Relaxed structures from a DFT study of Cl on O's site in a stack of amorphous Al2O3 between Ru(0001) electrodes

They can include metastable forms and reference structures, such as a clean host or a free molecule. Learned potentials proposed many of the starting structures, and made any amorphous part.

A periodic cell (Al56ClO83Ru75), relaxed in r2SCAN:
215
Lattice="9.7515 0 0 0.3751 9.7442 0 0.039 -0.5959 27.3026" pbc="T T T"
Ru 3.378 0.418 0.029
Ru 8.615 1.706 0.014
Ru 1.475 2.364 0.041
Ru 4.05 2.961 0.027
Ru 9.39 4.272 0.007
Ru 4.811 5.564 -0.003
Ru 0.376 6.847 0.033
Ru 2.989 7.56 0.007
Ru 5.567 8.21 0.047
Ru 5.995 1.041 0.059
Ru 2.182 5.002 0.057
Ru 8.225 3.213 2.045
Ru 6.364 5.174 2.029
Ru 4.854 -0.037 2.075
Ru 7.494 0.613 2.077
Ru 0.347 1.256 2.067
Ru 2.98 1.926 2.116
Ru 5.598 2.588 2.082
Ru 1.078 3.855 2.135
Ru 3.726 4.502 2.103
Ru 8.983 5.816 2.079
Ru 1.854 6.478 2.084
Ru 4.467 7.098 2.078
Ru 7.113 7.765 2.053
Ru 9.737 8.414 2.066
Ru 2.596 9.072 2.054
Ru 3.352 0.409 4.217
Ru 5.993 1.07 4.215
Ru 8.619 1.705 4.217
Ru 1.492 2.343 4.243
Ru 4.116 3.003 4.226
Ru 6.737 3.661 4.206
Ru 9.35 4.313 4.226
Ru 2.237 4.954 4.234
Ru 4.872 5.611 4.209
Ru 7.487 6.254 4.224
Ru 0.343 6.903 4.228
Ru 2.989 7.572 4.209
Ru 5.611 8.196 4.208
Ru 8.253 8.85 4.218
Ru 1.111 9.5 4.24
Ru 4.857 -0.027 6.321
Ru 7.486 0.625 6.345
Ru 5.643 2.565 6.348
Ru 6.365 5.163 6.347
Ru 1.856 6.475 6.338
Ru 0.35 1.275 6.397
Ru 2.993 1.925 6.393
Ru 8.25 3.223 6.369
Ru 1.095 3.871 6.387
Ru 3.742 4.53 6.359
Ru 8.994 5.815 6.389
Ru 4.499 7.105 6.377
Ru 7.109 7.758 6.378
Ru 9.734 8.423 6.394
Ru 2.615 9.082 6.368
Ru 3.4 0.406 8.41
Ru 5.962 1.029 8.415
Ru 1.508 2.346 8.448
Ru 4.145 3.037 8.407
Ru 6.716 3.632 8.41
Ru 2.268 4.941 8.412
Ru 4.875 5.641 8.409
Ru 7.504 6.264 8.44
Ru 2.972 7.525 8.406
Ru 5.599 8.212 8.431
Ru 8.254 8.86 8.429
Ru 1.114 9.501 8.448
Ru 8.647 1.69 8.459
Ru 9.368 4.321 8.457
Ru 0.367 6.895 8.457
O 4.79 -0.051 9.934
O 6.171 3.373 10.294
Cl 1.631 8.055 10.412
Al 9.52 2.379 10.723
Al 2.674 3.995 10.668
Al 7.779 7.125 10.811
O 1.573 2.501 11.009
O 8.901 4.084 11.128
Al 7.096 4.368 11.348
O 7.269 8.739 11.354
Al 5.186 -0.099 11.649
O 6.535 6.056 11.661
O 3.973 3.623 11.902
O 1.836 5.005 11.973
Al 7.766 0.318 12.141
O 9.12 1.453 12.214
Al 9.866 5.102 12.207
O 9.022 6.663 12.19
O 3.875 1.015 12.431
O 6.259 1.158 12.377
Al 2.286 1.756 12.426
Al 5.284 2.636 12.755
O 4.911 8.412 12.784
O 6.878 3.589 12.928
Al 5.638 6.788 13.014
O 1.597 0.304 13.193
Al 3.071 4.527 13.25
O 8.884 9.113 13.445
O 4.216 5.918 13.493
Al 3.641 9.419 13.679
O 2.309 2.873 13.769
O 9.435 4.401 13.819
Al 8.684 7.431 13.784
Al 9.714 0.572 13.92
O 6.977 7.106 14.247
Al 8.035 3.328 14.267
O 4.8 3.184 14.419
O 2.305 5.172 14.776
O 8.508 1.672 14.873
O 9.959 6.92 14.928
O 3.217 8.152 14.947
O 3.661 0.708 15.18
Al 3.285 2.475 15.233
Al 0.603 5.148 15.17
Al 3.56 6.377 15.201
O 0.467 -0.148 15.533
O 7.254 4.074 15.653
Al 5.466 4.148 15.921
O 5.186 5.945 15.863
Al 6.58 7.298 16.019
Al 1.146 7.899 16.107
Al 7.729 0.703 16.361
O 1.838 2.303 16.4
O 7.892 8.657 16.386
Al 3.804 9.18 16.371
O 3.909 3.53 16.623
O 9.704 4.684 16.644
Al 0.853 0.971 16.842
O 6.251 1.476 16.771
O 2.497 6.781 16.756
O 5.258 8.346 16.894
Al 8.063 4.603 17.209
O 7.473 6.364 17.355
O 2.083 -0.197 17.57
O 9.027 1.227 17.661
O 0.405 8.03 17.721
Al 2.638 3.063 17.811
O 6.122 3.99 17.841
Al 5.623 2.255 18.145
Al 8.47 7.685 18.13
Al 2.925 6.24 18.353
O 3.889 1.945 18.639
O 4.668 6.347 18.623
Al 5.6 7.865 18.564
O 2.5 4.615 18.808
O 8.586 3.947 18.859
O 1.198 2.532 18.975
O 7.176 8.581 19.015
Al 1.497 8.753 18.985
Al 9.165 2.249 19.188
Al 5.564 4.978 19.203
O 6.6 1.664 19.594
O 2.497 7.42 19.572
O 4.863 8.914 19.741
O 9.004 6.803 19.767
Al 1.606 3.846 20.132
O 9.995 9.183 20.128
O 6.706 5.862 20.179
Al 6.098 0.004 20.273
Al 3.399 1.446 20.261
O 4.975 3.825 20.318
Al 8.474 5.143 20.26
O 2.205 0.144 20.457
Al 3.541 8.216 20.815
Al 6.222 2.858 20.944
O 9.383 1.834 21.02
O 2.649 2.849 21.135
Al 8.872 8.071 21.071
O 7.729 3.809 21.209
O 0.493 4.752 21.153
O 4.806 1.019 21.289
Al 0.682 0.382 21.547
O 7.23 -0.434 21.575
O 4.846 7.284 21.792
Al 6.274 6.215 21.867
O 7.95 6.765 22.274
O 2.566 8.061 22.309
Al 8.396 2.612 22.367
O 6.477 2.349 22.613
O 9.868 8.804 22.564
Al 2.634 2.721 22.877
Al 0.586 4.796 22.946
O 1.632 1.271 23.006
Al 5.022 0.938 23.068
O 5.944 5.052 23.144
Al 7.927 -0.159 23.342
Al 4.112 7.739 23.399
O 4.197 2.436 23.573
O 9.1 3.761 23.564
O 2.136 4.243 23.568
Al 1.438 7.769 23.65
O 3.767 -0.227 23.705
O 8.658 1.393 23.696
O 0.391 6.345 23.717
Al 5.643 3.448 23.898
O 6.274 0.215 23.988
Al 8.449 6.694 23.999
O 5.633 7.425 24.327
Al 2.272 0.407 24.45
O 2.958 6.761 24.364
O 8.268 8.301 24.648
Al 5.918 5.8 24.903
Al 8.557 2.681 25.008
Al 2.876 5.122 25.036
O 1.504 8.95 24.957
O 4.62 4.594 25.11
O 7.644 5.701 25.149
O 6.809 3.041 25.15
Al 6.541 8.715 25.208
O 2.832 1.351 25.811
Ru 1.146 8.871 27.228
Ru 6.755 3.033 27.272
Ru 7.565 5.68 27.287
Ru 8.291 8.29 27.291
